Relaxed point defects in Ga2Te5 (C2/m)

Each is one defect in a periodic cell, named by the atoms that it adds and removes. Nearby atoms may have rearranged, and its site needn't be the most stable one. Unless it was free, the lattice is the bulk crystal's, which may come from another functional.

One Ga vacancy (Ga13Te35, charge -1), loosely relaxed in r2SCAN+rVV10:
48
Lattice="-5.8383 0 8.0623 7.5251 0 8.0079 -6.6817 14.6022 0.0272" pbc="T T T"
Te -4.661 8.364 3.162
Ga -0.681 6.227 3.272
Ga -0.672 1.947 3.389
Te 1.99 1.938 3.385
Ga -7.368 12.654 3.423
Te -4.7 12.682 3.452
Ga 1.585 4.139 4.736
Te -1.645 0.005 4.827
Ga -5.068 6.286 4.814
Ga -5.101 10.457 4.78
Te -1.1 4.163 4.901
Te -1.069 8.319 4.923
Te -7.789 10.436 4.923
Te -4.42 14.578 6.299
Te -3.835 2.123 7.037
Te 2.817 8.274 7.045
Te 2.742 4.115 7.058
Te -3.886 6.338 7.092
Te -3.957 10.476 7.106
Te -10.509 12.488 7.054
Te 0.75 1.985 7.756
Te -5.933 12.611 7.806
Te -5.771 4.161 8.043
Te 0.932 10.444 8.015
Te -5.743 0 8.091
Te 0.838 6.203 8.087
Te -5.883 8.401 8.132
Te -1.202 0.009 8.985
Te 5.729 2.072 9.041
Te -1.038 8.355 9.04
Te -1.075 4.128 9.129
Te -7.743 6.242 9.078
Te -0.945 12.525 9.069
Te -7.793 10.476 9.176
Te 2.723 0.003 11.104
Ga 0.064 0.001 11.245
Te 2.844 4.176 11.195
Te -3.827 6.245 11.191
Te -3.851 10.43 11.203
Ga 0.173 8.373 11.303
Ga 0.162 4.159 11.365
Ga -6.531 10.448 11.395
Ga 2.404 2.057 12.811
Ga -4.222 8.324 12.838
Ga -4.275 12.544 12.828
Te -0.269 2.068 12.975
Te -0.229 6.284 12.952
Te -6.946 12.539 13.011

One Ga vacancy (Ga13Te35, charge -3), relaxed in r2SCAN+rVV10:
48
Lattice="-5.8383 0 8.0623 7.5251 0 8.0079 -6.6817 14.6022 0.0272" pbc="T T T"
Te -1.935 6.25 1.032
Te 2.038 2.023 3.188
Te -4.701 8.322 3.156
Te -4.644 12.575 3.217
Ga -0.694 6.212 3.283
Ga -0.573 1.944 3.353
Ga -7.254 12.661 3.38
Ga 1.625 4.084 4.685
Ga -5.058 10.517 4.717
Te -1.49 0.002 4.836
Ga -5.116 6.258 4.788
Te -1.059 4.134 4.908
Te -1.118 8.328 4.897
Te -7.743 10.476 4.935
Te -1.185 12.528 4.889
Te 2.773 4.182 7.015
Te -3.904 6.27 7.036
Te -3.91 10.424 7.049
Te -3.928 2.101 7.062
Te -10.607 12.502 7.088
Te -3.901 14.6 7.093
Te 7.496 -0.001 8.043
Te 0.931 1.987 7.959
Te -5.843 4.177 8.049
Te 0.843 10.424 8.023
Te -5.755 12.616 7.986
Te 0.796 6.179 8.055
Te -5.885 8.42 8.079
Te -1.098 0.003 8.924
Te 5.668 2.101 9.085
Te -1.133 4.193 9.05
Te -1.089 8.355 9.067
Te -7.814 10.412 9.079
Te -1.015 12.502 9.112
Ga 0.051 0 11.227
Te 2.717 0.001 11.15
Te 2.783 4.144 11.181
Te -3.859 6.28 11.189
Te -3.898 10.456 11.206
Ga 0.097 4.161 11.293
Ga 0.15 8.395 11.319
Ga -6.585 10.44 11.321
Ga 2.338 2.052 12.829
Ga -4.274 8.344 12.822
Te -0.347 2.077 12.922
Te -0.275 6.276 12.928
Ga -4.338 12.55 12.853
Te -3.061 8.33 15.069

One Ga vacancy (Ga13Te35, charge -2, atomic moments summing to 0.6 μB), relaxed in r2SCAN+rVV10:
48
Lattice="-5.8383 0 8.0623 7.5251 0 8.0079 -6.6817 14.6022 0.0272" pbc="T T T"
Te 0 -0.001 0.021
Te -1.919 6.257 1.036
Te -4.695 8.316 3.162
Te 2.022 2.006 3.259
Ga -0.699 6.226 3.293
Te -4.658 12.586 3.268
Ga -0.612 1.935 3.367
Ga -7.29 12.669 3.39
Ga 1.601 4.126 4.692
Ga -5.077 10.479 4.719
Te -1.559 0.001 4.834
Ga -5.09 6.261 4.817
Te -1.089 4.142 4.905
Te -1.095 8.337 4.926
Te -7.77 10.465 4.925
Te 2.471 0.002 6.599
Te 2.76 4.171 7.011
Te 2.79 8.321 7.035
Te -3.925 10.437 7.042
Te -3.884 2.099 7.061
Te -3.891 6.279 7.073
Te -10.571 12.501 7.082
Te 0.865 1.999 7.883
Te -5.821 12.61 7.911
Te 0.873 10.437 8.03
Te -5.798 4.16 8.066
Te 0.797 6.192 8.079
Te -5.887 8.411 8.116
Te -1.135 0.009 8.943
Te 5.673 2.081 9.067
Te -1.092 4.161 9.105
Te -1.077 8.342 9.076
Te -7.782 10.44 9.125
Te -1.011 12.52 9.091
Te 2.729 -0.001 11.127
Ga 0.067 0.004 11.235
Te 2.823 4.155 11.195
Te -3.857 6.284 11.188
Te -3.87 10.448 11.207
Ga 0.137 4.162 11.342
Ga 0.15 8.377 11.33
Ga -6.556 10.444 11.365
Ga 2.393 2.054 12.819
Ga -4.248 8.344 12.841
Ga -4.295 12.545 12.838
Te -0.293 2.065 12.954
Te -0.25 6.267 12.963
Te -6.978 12.543 12.978

One Te vacancy (Ga14Te34, charge +2), loosely relaxed in r2SCAN+rVV10:
48
Lattice="-5.8383 0 8.0623 7.5251 0 8.0079 -6.6817 14.6022 0.0272" pbc="T T T"
Te -4.599 12.501 3.138
Ga -0.595 1.937 3.237
Ga -0.669 6.21 3.232
Te -4.673 8.299 3.192
Ga -7.283 12.651 3.283
Ga 1.714 -0.001 4.753
Te -1.098 4.066 4.786
Ga 1.596 4.154 4.768
Ga -5.165 6.203 4.802
Ga -5.071 10.446 4.803
Te -7.767 10.531 4.845
Te -1.173 8.292 4.857
Te -1.247 12.502 4.92
Te -0.934 -0.001 5.002
Te -3.946 1.466 6.989
Te 2.791 0 7.102
Te 2.772 4.224 7.084
Te -3.95 6.048 7.093
Te 2.732 8.522 7.08
Te -3.891 10.388 7.116
Te -10.689 13.208 7.056
Te 0.829 2.046 8.016
Te 0.834 6.173 8.028
Te 0.852 10.425 8.037
Te -5.839 4.175 8.053
Te -5.834 8.43 8.06
Te -5.831 12.552 8.06
Te 5.687 1.401 9.041
Te -1.104 4.213 8.978
Te -7.727 6.076 9.008
Te -1.043 8.557 8.999
Te -7.771 10.379 9.009
Te -7.786 14.596 8.994
Te -1.05 13.129 9.104
Te -4.061 14.601 11.091
Te -3.749 2.098 11.172
Te 2.774 4.069 11.244
Te -3.824 6.306 11.236
Ga 0.077 4.155 11.29
Ga 0.17 8.396 11.29
Ga -6.596 10.445 11.325
Te -3.901 10.533 11.305
Ga -6.708 14.598 11.34
Ga 2.289 1.95 12.808
Te -0.322 6.301 12.901
Ga -4.329 8.39 12.858
Ga -4.399 12.664 12.856
Te -0.395 2.099 12.95

One Te vacancy (Ga14Te34, charge +4), loosely relaxed in r2SCAN+rVV10:
48
Lattice="-5.8383 0 8.0623 7.5251 0 8.0079 -6.6817 14.6022 0.0272" pbc="T T T"
Te -1.941 6.184 0.989
Ga -0.568 1.972 3.213
Te -4.687 8.285 3.172
Te -4.521 12.498 3.156
Ga -7.171 12.649 3.161
Ga -0.689 6.232 3.265
Te -7.799 10.56 4.706
Te -1.11 4.052 4.781
Ga 1.591 4.144 4.76
Ga -5.145 6.228 4.812
Ga -5.1 10.422 4.774
Ga -5.017 14.59 4.79
Te -1.15 8.295 4.901
Te -1.32 12.498 4.893
Te -7.714 14.557 4.893
Te -4.072 1.487 7.133
Te 2.784 4.154 7.077
Te -3.885 6.183 7.081
Te -3.907 10.413 7.087
Te -3.91 14.576 7.122
Te -11.124 13.416 7.399
Te 0.829 2.007 8.026
Te 0.844 6.039 8.032
Te 0.863 10.089 8.042
Te -5.831 4.478 8.066
Te -5.843 8.523 8.051
Te -5.845 12.541 8.058
Te -0.549 13.411 8.703
Te 5.773 1.481 8.926
Te -1.104 4.168 8.997
Te -1.105 8.408 9.004
Te -7.779 10.403 9.026
Te -7.787 14.572 8.99
Te -3.746 2.071 11.174
Te -3.846 6.289 11.207
Te -3.971 14.559 11.214
Ga 0.088 4.142 11.312
Te 2.79 4.058 11.288
Ga 0.157 8.325 11.28
Ga -6.584 10.418 11.338
Ga -6.666 14.587 11.317
Te -3.881 10.555 11.403
Ga 2.259 1.971 12.848
Te -0.402 2.063 12.949
Te -0.305 6.284 12.932
Ga -4.31 8.335 12.856
Ga -4.507 12.647 12.946
Te -3.031 8.393 15.12

One Te vacancy (Ga14Te34, charge -2), relaxed in r2SCAN+rVV10:
48
Lattice="-5.8383 0 8.0623 7.5251 0 8.0079 -6.6817 14.6022 0.0272" pbc="T T T"
Ga -0.753 2.056 3.233
Te 1.952 2.069 3.17
Ga -0.728 6.236 3.243
Te -4.711 8.345 3.177
Te -4.727 12.535 3.202
Ga -7.431 12.545 3.253
Ga 1.528 0.002 4.824
Ga 1.544 4.176 4.795
Ga -5.118 6.235 4.817
Ga -5.131 10.426 4.822
Te -1.139 4.167 4.896
Te -1.115 8.347 4.888
Te -7.814 10.434 4.917
Te -7.838 14.598 4.961
Te 2.79 4.163 7.034
Te 2.77 0.001 7.063
Te -3.967 1.995 7.094
Te -3.899 6.259 7.064
Te -3.894 10.435 7.065
Te -10.629 12.591 7.106
Te 0.837 2.123 8.032
Te -5.846 3.924 8.05
Te 0.844 6.37 8.037
Te 0.853 10.677 8.029
Te -5.841 8.229 8.057
Te -5.842 12.479 8.062
Te -1.09 -0.001 9.007
Te 5.639 2.01 8.981
Te -1.107 4.168 9.032
Te -1.093 8.346 9.028
Te -1.023 12.603 8.993
Te -7.779 6.26 9.054
Te -7.789 10.435 9.06
Te 2.84 0.003 11.131
Te 2.818 4.165 11.175
Te -3.879 6.251 11.205
Te -3.861 10.433 11.189
Ga 0.136 4.175 11.272
Ga 0.126 8.365 11.275
Ga -6.544 10.422 11.298
Ga -6.526 14.598 11.271
Ga 2.434 2.055 12.839
Ga -4.267 8.364 12.846
Te -0.269 2.066 12.892
Te -0.281 6.256 12.917
Te -6.946 12.531 12.923
Ga -4.241 12.543 12.855
Te -3.054 8.337 15.097

One Te vacancy (Ga14Te34, charge +3, atomic moments summing to 0.6 μB), relaxed in r2SCAN+rVV10:
48
Lattice="-5.8383 0 8.0623 7.5251 0 8.0079 -6.6817 14.6022 0.0272" pbc="T T T"
Te -1.914 6.12 0.976
Te -4.553 12.494 3.147
Ga -0.668 6.217 3.249
Te -4.696 8.293 3.189
Ga -7.232 12.684 3.179
Ga -0.605 1.967 3.264
Te -7.805 10.566 4.734
Te -1.088 4.078 4.814
Ga 1.607 4.136 4.757
Ga -5.172 6.218 4.808
Ga -5.108 10.439 4.784
Ga -4.992 14.582 4.786
Te -1.141 8.293 4.872
Te -1.283 12.492 4.913
Te -7.664 14.564 4.977
Te -3.939 1.556 7.001
Te 2.789 4.162 7.076
Te -3.924 6.118 7.079
Te -3.909 10.388 7.093
Te -3.901 14.577 7.128
Te -10.945 13.414 7.268
Te 0.835 1.99 8.034
Te 0.842 6.048 8.027
Te 0.858 10.142 8.029
Te -5.839 4.321 8.057
Te -5.841 8.462 8.059
Te -5.843 12.523 8.062
Te -0.746 13.393 8.857
Te -1.112 4.175 8.99
Te -1.094 8.433 8.991
Te -7.774 10.385 9.026
Te -7.784 14.573 9.002
Te 5.64 1.539 9.053
Te -4.011 14.566 11.142
Te -3.768 2.065 11.168
Te 2.764 4.087 11.24
Te -3.823 6.284 11.206
Ga 0.068 4.141 11.309
Ga 0.146 8.355 11.281
Ga -6.571 10.438 11.333
Ga -6.681 14.579 11.338
Te -3.875 10.564 11.384
Ga 2.298 1.979 12.795
Ga -4.297 8.35 12.84
Te -0.331 6.292 12.921
Ga -4.443 12.686 12.944
Te -0.376 2.068 12.962
Te -3.046 8.414 15.125

One Te vacancy (Ga14Te34, charge -1, atomic moments summing to 0.6 μB), relaxed in r2SCAN+rVV10:
48
Lattice="-5.8383 0 8.0623 7.5251 0 8.0079 -6.6817 14.6022 0.0272" pbc="T T T"
Te -1.943 6.223 0.99
Ga -0.743 2.049 3.242
Te 1.958 2.075 3.183
Ga -0.732 6.233 3.248
Te -4.716 8.347 3.179
Te -4.712 12.53 3.208
Ga -7.413 12.551 3.262
Ga 1.544 0 4.828
Ga 1.546 4.176 4.81
Ga -5.112 6.237 4.811
Ga -5.131 10.427 4.828
Te -1.147 4.153 4.894
Te -1.115 8.349 4.877
Te -7.823 10.447 4.911
Te -7.824 14.597 4.963
Te 2.773 -0.001 7.079
Te -3.988 1.948 7.102
Te 2.785 4.187 7.058
Te -3.894 6.225 7.063
Te -3.9 10.413 7.078
Te -10.654 12.636 7.122
Te 0.839 2.118 8.033
Te 0.842 6.37 8.037
Te 0.849 10.66 8.032
Te -5.836 3.94 8.052
Te -5.84 8.23 8.057
Te -5.841 12.484 8.06
Te -1.091 0 8.987
Te 5.662 1.962 8.965
Te -1.098 4.189 9.017
Te -1.101 8.377 9.028
Te -7.783 10.411 9.035
Te -1.002 12.656 8.983
Te 2.825 0.001 11.125
Ga 0.14 -0.001 11.236
Te 2.826 4.154 11.18
Te -3.879 6.249 11.214
Te -3.852 10.446 11.196
Ga 0.134 4.174 11.266
Ga 0.118 8.364 11.28
Ga -6.545 10.424 11.283
Ga 2.418 2.047 12.827
Ga -4.263 8.365 12.843
Ga -4.252 12.551 12.848
Te -0.282 2.07 12.885
Te -0.278 6.255 12.914
Te -6.953 12.526 12.91
Te -3.053 8.375 15.101

One interstitial Ga atom (Ga15Te35, charge +1), loosely relaxed in r2SCAN+rVV10:
50
Lattice="-5.8383 0 8.0623 7.5251 0 8.0079 -6.6817 14.6022 0.0272" pbc="T T T"
Ga -0.716 2.087 3.24
Te 1.975 2.118 3.183
Te -4.71 8.361 3.179
Te -4.674 12.556 3.157
Ga -0.719 6.263 3.306
Ga -7.362 12.515 3.283
Ga 1.567 0.015 4.778
Ga 1.522 4.211 4.802
Ga -5.081 6.26 4.828
Ga -5.101 10.506 4.804
Te -1.114 -0.001 4.885
Te -1.17 4.155 4.889
Te -1.17 8.36 4.897
Te -7.8 10.445 4.934
Te 2.849 4.125 7.005
Te 2.779 0.008 7.064
Te -3.855 2.017 7.069
Te -3.825 6.257 7.07
Te -3.851 10.5 7.057
Te -10.585 12.513 7.123
Te 7.48 0.002 8.048
Te 0.962 2.034 8.011
Te -5.711 4.126 8.014
Te 0.151 6.267 8.026
Te -5.711 8.399 8.01
Te 0.968 10.485 8.011
Te -5.871 12.511 8.107
Te -1.053 0.015 9.028
Te 5.613 2.108 8.975
Te -7.595 6.264 9.015
Ga 2.843 6.252 8.991
Te -7.744 10.408 9.031
Te -1.059 12.492 9.026
Te -1.235 4.095 9.147
Te -1.234 8.434 9.155
Te 2.824 4.145 11.196
Te -3.852 6.258 11.231
Te -3.829 14.556 11.206
Ga 0.147 4.157 11.349
Ga -6.561 10.432 11.312
Te -3.873 10.397 11.259
Ga -6.515 14.6 11.322
Ga 0.136 8.353 11.364
Ga 2.422 2.004 12.827
Te -0.277 2.076 12.934
Ga -4.312 8.297 12.873
Ga -4.286 12.5 12.853
Te -0.235 6.253 12.972
Te -6.965 12.522 12.955
Te -2.977 8.39 15.069

One interstitial Ga atom (Ga15Te35, charge +3), relaxed in r2SCAN+rVV10:
50
Lattice="-5.8383 0 8.0623 7.5251 0 8.0079 -6.6817 14.6022 0.0272" pbc="T T T"
Te -4.764 8.434 3.128
Te -4.709 12.573 3.158
Ga -0.648 2.099 3.284
Ga -0.64 6.248 3.282
Ga -7.398 12.559 3.266
Ga 1.685 4.177 4.573
Ga 1.541 0.012 4.813
Ga -5.109 6.426 4.802
Ga -5.146 10.519 4.779
Te -1.149 0.035 4.877
Te -0.984 4.176 4.913
Te -1.143 8.311 4.878
Te -1.14 12.436 4.923
Te -7.823 10.511 4.953
Te -3.773 2.099 6.98
Te -3.781 6.247 6.984
Te -3.881 10.533 7.045
Te 2.679 0.074 7.118
Te 2.466 4.168 7.127
Te 2.684 8.263 7.106
Te -10.556 12.416 7.059
Te -5.547 4.168 7.906
Te -5.658 8.573 7.941
Te 0.615 2.022 8.139
Te 0.612 6.32 8.127
Te 0.785 10.345 8.053
Te -5.911 12.6 8.09
Te 5.681 1.993 8.995
Ga 4.297 4.174 9.049
Te -7.679 6.351 9.049
Te -7.725 10.379 8.999
Te -1.029 12.566 8.967
Te -1.253 4.175 9.125
Te -1.173 8.443 9.097
Te -7.868 14.512 9.123
Te -3.788 2.026 11.16
Te 2.733 4.172 11.249
Te -3.781 6.32 11.151
Te -3.866 10.375 11.182
Te -3.924 14.511 11.153
Ga 0.016 4.174 11.342
Ga -6.556 10.386 11.299
Ga 0.08 8.397 11.361
Ga -6.604 14.547 11.383
Ga 2.42 1.914 12.807
Ga -4.304 12.429 12.804
Ga -4.293 8.337 12.865
Te -0.24 2.07 12.981
Te -0.244 6.274 12.986
Te -4.805 14.375 15.971

One interstitial Ga atom (Ga15Te35, charge -1), relaxed in r2SCAN+rVV10:
50
Lattice="-5.8383 0 8.0623 7.5251 0 8.0079 -6.6817 14.6022 0.0272" pbc="T T T"
Te -1.95 6.236 1.131
Te -4.724 8.478 3.089
Te 1.96 2.039 3.295
Te -4.731 12.532 3.258
Ga -0.761 2.009 3.447
Ga -0.76 6.337 3.437
Ga -7.408 12.498 3.355
Ga -5.142 6.33 4.565
Ga -5.203 10.43 4.842
Ga 1.509 4.176 4.876
Te -7.894 10.415 4.943
Te -1.215 12.542 4.902
Ga -5.165 14.573 4.932
Te -1.185 4.177 4.994
Te -1.193 8.432 5.02
Te -7.868 14.511 5.047
Te -3.818 1.963 6.831
Te -3.816 6.372 6.836
Te -5.503 4.169 7.073
Te 2.757 4.172 7.143
Te -3.95 10.388 7.092
Te -10.641 12.563 7.109
Te 2.762 8.373 7.155
Te -3.924 14.576 7.186
Te 7.39 0.011 8.092
Te 0.783 2.074 8.067
Te 0.791 6.274 8.073
Te 0.844 10.476 8.068
Te -5.848 12.473 8.082
Te -5.965 8.336 8.155
Te -1.187 4.177 8.992
Te -1.145 8.393 9.03
Te -7.837 14.556 9.046
Te -7.786 10.366 9.105
Te -1.103 12.58 9.075
Te 5.571 2.106 9.15
Ga -5.796 4.166 9.759
Te 2.855 4.172 11.064
Te -3.881 14.471 11.111
Ga 0.139 4.178 11.222
Ga 0.112 8.395 11.272
Te -3.889 10.413 11.292
Ga -6.572 14.559 11.283
Te -3.878 6.309 11.356
Ga -6.567 10.446 11.394
Ga 2.38 2.011 12.567
Te -0.308 2.066 12.831
Te -0.307 6.285 12.842
Ga -4.364 12.523 12.864
Ga -4.327 8.375 12.968

One interstitial Ga atom (Ga15Te35, charge +2, atomic moments summing to 0.6 μB), loosely relaxed in r2SCAN+rVV10:
50
Lattice="-5.8383 0 8.0623 7.5251 0 8.0079 -6.6817 14.6022 0.0272" pbc="T T T"
Te -4.747 8.417 3.162
Te -4.695 12.563 3.17
Ga -0.64 2.084 3.269
Ga -0.639 6.263 3.262
Ga -7.384 12.559 3.268
Ga 1.569 4.175 4.568
Ga 1.545 0.011 4.811
Te -1.125 4.176 4.831
Ga -5.157 6.423 4.848
Ga -5.142 10.509 4.785
Te -1.14 0.025 4.883
Te -1.14 8.321 4.879
Te -7.823 10.504 4.941
Te -1.14 12.444 4.916
Te -3.78 2.086 7.007
Te -3.786 6.261 7.011
Te -3.87 10.522 7.048
Te 2.701 0.06 7.109
Te 2.516 4.167 7.057
Te 2.706 8.279 7.095
Te -10.545 12.424 7.064
Te -5.566 4.171 7.949
Te -5.663 8.561 7.944
Te -12.333 14.385 7.968
Te 0.657 2.055 8.102
Te 0.664 6.288 8.1
Te 0.798 10.343 8.064
Te -5.898 12.602 8.097
Te 5.69 2.003 8.98
Te -7.68 6.34 9.032
Te -7.728 10.385 9.009
Te -1.032 12.56 8.978
Te -1.234 4.176 9.085
Ga 4.248 4.17 9.082
Te -1.148 8.42 9.086
Te -7.842 14.532 9.117
Te -3.781 2.016 11.17
Te -3.781 6.326 11.161
Te -3.855 10.384 11.192
Te -3.91 14.53 11.19
Ga 0.062 4.173 11.299
Te 2.79 4.173 11.344
Ga -6.545 10.389 11.301
Ga 0.093 8.387 11.354
Ga -6.592 14.559 11.381
Ga -4.299 12.437 12.812
Ga 2.369 1.922 12.854
Te -0.301 6.268 12.95
Ga -4.293 8.336 12.862
Te -0.298 2.078 12.951

One interstitial Te atom (Ga14Te36, charge +2), loosely relaxed in r2SCAN+rVV10:
50
Lattice="-5.8383 0 8.0623 7.5251 0 8.0079 -6.6817 14.6022 0.0272" pbc="T T T"
Ga -0.577 2.006 3.123
Ga -0.574 6.344 3.125
Te -4.69 12.53 3.121
Te -4.812 8.329 3.225
Ga -7.374 12.547 3.261
Te -1.139 4.175 4.575
Ga 1.521 4.173 4.586
Ga 1.589 0.016 4.74
Te -1.096 0.037 4.848
Ga -5.129 10.498 4.761
Te -1.1 8.312 4.85
Te -7.817 10.51 4.945
Te -1.132 12.437 4.912
Ga -5.334 6.493 5.067
Te 2.659 4.174 6.878
Te 2.726 8.299 7.048
Te -3.789 10.559 6.966
Te -10.479 12.387 6.993
Te 2.739 0.047 7.05
Te -3.743 2.09 7.059
Te -3.739 6.25 7.054
Te 0.809 2.15 8.024
Te -5.504 4.173 7.959
Te 0.805 6.194 8.022
Te -5.589 8.62 7.986
Te -12.281 14.322 8.013
Te 0.837 10.284 8.054
Te -5.842 12.661 8.068
Te 5.738 1.884 8.833
Te -7.617 6.468 8.89
Te -1.168 4.172 9.038
Te -1.096 8.366 9.019
Te -7.686 10.39 8.994
Te -1.015 12.555 8.972
Te -7.768 14.582 9.041
Te 4.339 4.177 9.701
Te -3.743 2.025 11.117
Te -3.74 6.315 11.116
Te 2.716 0.017 11.23
Te -3.842 10.415 11.15
Ga 0.028 8.384 11.341
Ga -6.526 10.397 11.294
Ga -6.65 14.563 11.366
Ga -0.306 4.175 11.472
Te 2.304 4.165 11.707
Ga -4.254 8.33 12.796
Ga -4.285 12.45 12.788
Ga 2.19 1.844 13.08
Te -0.502 1.974 13.053
Te -0.503 6.373 13.057

One interstitial Te atom (Ga14Te36, charge +4), loosely relaxed in r2SCAN+rVV10:
50
Lattice="-5.8383 0 8.0623 7.5251 0 8.0079 -6.6817 14.6022 0.0272" pbc="T T T"
Te -4.627 12.59 3.13
Ga -0.721 2.048 3.243
Te 1.977 2.113 3.185
Te -4.647 8.385 3.169
Ga -0.894 6.254 3.26
Ga -7.314 12.55 3.269
Ga 1.447 4.229 4.718
Ga 1.578 0.005 4.794
Ga -4.973 6.261 4.803
Ga -5.016 10.543 4.785
Te -1.227 4.136 4.871
Te -1.234 8.38 4.86
Te -7.693 10.488 4.94
Te -7.788 14.592 4.924
Te 3.043 4.031 6.768
Te 2.784 0.081 7.081
Te -3.806 1.996 7.061
Te -3.862 6.255 7.131
Te -3.797 10.523 7.066
Te -10.589 12.427 7.137
Te -0.414 6.269 7.901
Te 0.865 1.958 8.041
Te -5.706 4.025 8.004
Te -5.7 8.49 8
Te -5.787 0.023 8.06
Te 0.858 10.56 8.054
Te -5.783 12.495 8.064
Te 2.637 6.259 8.407
Te 5.652 2.044 8.948
Te -7.597 6.263 8.863
Te -1.015 0.035 8.997
Te -7.711 10.473 8.993
Te -1.017 12.491 9.002
Te -1.32 4.077 9.326
Te -1.334 8.45 9.34
Te -4.047 6.253 11.126
Te 2.879 4.137 11.175
Te -3.863 10.399 11.244
Te -3.784 14.53 11.165
Ga -6.562 10.465 11.295
Ga -6.472 14.569 11.303
Ga 0.219 4.181 11.423
Ga 0.218 8.344 11.426
Ga 2.503 1.979 12.788
Ga -4.397 8.284 12.773
Te -0.172 2.036 12.944
Ga -4.261 12.512 12.852
Te -0.122 6.263 13.031
Te -6.947 12.523 12.953
Te -2.801 8.483 14.828

One interstitial Te atom (Ga14Te36, charge -2), relaxed in r2SCAN+rVV10:
50
Lattice="-5.8383 0 8.0623 7.5251 0 8.0079 -6.6817 14.6022 0.0272" pbc="T T T"
Ga -0.717 2.081 3.132
Te -4.712 12.488 3.139
Ga -0.732 6.292 3.17
Ga -7.411 12.483 3.2
Te -4.741 8.445 3.301
Te -4.406 4.615 3.586
Ga 1.529 0.004 4.635
Ga 1.533 4.168 4.624
Te -1.132 4.186 4.765
Te -7.818 14.586 4.801
Te -1.22 8.31 4.874
Te -7.898 10.466 4.902
Ga -5.21 10.529 4.864
Ga -5.225 6.53 5.108
Te 2.559 0.123 6.975
Te -3.806 2.088 7.021
Te 2.554 4.052 6.967
Te 2.711 8.225 7.093
Te -3.964 10.552 7.124
Te -3.856 6.448 7.26
Te -10.536 12.327 7.284
Te 0.135 2.088 7.65
Te -5.71 4.198 8.005
Te 0.766 6.192 8.043
Te -12.391 14.582 8.035
Te 0.78 10.335 8.132
Te -5.913 12.585 8.072
Te -5.904 8.446 8.163
Te 5.688 2.087 8.813
Te -1.082 12.556 8.931
Te -7.766 6.222 8.957
Te -1.145 8.323 9.122
Te -1.242 4.218 9.169
Te -7.828 10.459 9.153
Te -7.918 14.561 9.196
Te 2.037 2.101 9.747
Te -3.867 2.081 11.09
Ga 0.493 0.151 11.172
Ga 0.492 4.034 11.171
Te -3.873 6.294 11.169
Te -3.903 10.33 11.33
Ga 0.096 8.318 11.38
Ga -6.59 10.465 11.413
Te -3.566 14.17 11.615
Ga 2.562 2.092 12.669
Te -0.14 2.091 12.95
Te -0.342 6.22 12.907
Ga -4.373 8.251 12.896
Te -7.015 12.568 12.941
Ga -4.375 12.251 13.139

One interstitial Te atom (Ga14Te36, charge -4), loosely relaxed in r2SCAN+rVV10:
50
Lattice="-5.8383 0 8.0623 7.5251 0 8.0079 -6.6817 14.6022 0.0272" pbc="T T T"
Te -4.676 12.532 3.15
Ga -0.632 1.994 3.178
Te 2.017 2.104 3.213
Te -4.663 8.371 3.189
Ga -7.366 12.498 3.256
Ga -0.56 6.256 3.447
Ga 1.52 0.038 4.738
Te -1.312 3.995 4.731
Te -1.313 8.521 4.73
Ga -5.034 6.262 4.821
Ga -5.085 10.463 4.792
Te -7.758 10.467 4.921
Te -7.853 14.556 4.866
Ga 1.392 4.286 5.09
Te 0.426 6.258 6.801
Te -3.809 1.929 7.022
Te -3.668 6.265 7.014
Te -3.825 10.587 7.04
Te 2.643 0.016 7.062
Te 2.95 3.467 7.075
Te -10.711 12.498 7.099
Te 2.951 6.263 7.909
Te -5.586 4.122 8.04
Te -5.598 8.396 8.048
Te -5.883 12.58 8.019
Te 0.827 14.544 7.991
Te 0.544 2.143 8.203
Te 0.553 10.381 8.191
Te 5.686 2.199 8.938
Te -7.701 10.311 8.993
Te -7.375 6.252 9.094
Te -1.234 12.636 9.103
Te -7.936 14.491 9.131
Te -1.223 4.181 9.278
Te -1.217 8.351 9.266
Te 2.862 4.149 11.198
Ga -6.484 10.522 11.237
Te -3.846 14.586 11.17
Ga 0.145 0.017 11.264
Te -3.835 10.411 11.259
Ga 0.173 4.206 11.389
Te -3.689 6.251 11.413
Ga 0.172 8.314 11.383
Ga 2.44 2.051 12.79
Ga -4.32 12.48 12.787
Te -0.232 2.053 12.932
Te -7.01 12.563 12.906
Te -0.184 6.263 13.073
Ga -4.449 8.228 13.136
Te -2.889 9.054 15.111

One interstitial Te atom (Ga14Te36, charge +3, atomic moments summing to 0.6 μB), loosely relaxed in r2SCAN+rVV10:
50
Lattice="-5.8383 0 8.0623 7.5251 0 8.0079 -6.6817 14.6022 0.0272" pbc="T T T"
Te -4.628 12.569 3.14
Te 1.989 2.079 3.186
Te -4.618 8.379 3.157
Ga -0.693 2.038 3.277
Ga -0.69 6.257 3.301
Ga -7.313 12.544 3.258
Ga -5.058 6.26 4.749
Ga 1.53 4.189 4.755
Ga -5.043 10.499 4.775
Ga -5.105 14.587 4.826
Te -1.155 4.143 4.891
Te -1.16 8.377 4.883
Te -7.722 10.463 4.895
Te -7.792 14.567 4.933
Te 3.125 4.015 6.81
Te -3.83 10.498 7.047
Te 2.789 0.061 7.083
Te -3.834 2.018 7.051
Te -3.941 6.253 7.078
Te -10.582 12.452 7.136
Te -0.65 6.261 7.835
Te 0.879 1.951 8.032
Te -5.766 4.106 8.045
Te 0.869 10.57 8.038
Te -5.789 0.064 8.059
Te -5.753 8.408 8.057
Te -5.784 12.452 8.063
Te 2.48 6.25 8.313
Te -1.017 0.049 8.984
Te 5.643 2.049 9
Te -7.582 6.261 9.009
Te -7.724 10.467 9.04
Te -1.021 12.476 8.995
Te -1.369 4.022 9.285
Te -1.369 8.499 9.291
Te 2.909 4.138 11.165
Te -3.847 6.258 11.229
Te -3.857 10.44 11.249
Te -3.783 14.553 11.179
Ga 0.228 4.186 11.345
Ga 0.226 8.338 11.349
Ga -6.539 10.479 11.327
Ga -6.471 14.577 11.286
Ga 2.48 2.021 12.786
Ga -4.314 8.33 12.817
Te -0.198 2.06 12.895
Te -0.214 6.261 12.94
Ga -4.271 12.537 12.86
Te -6.958 12.553 12.956
Te -2.729 8.495 14.884
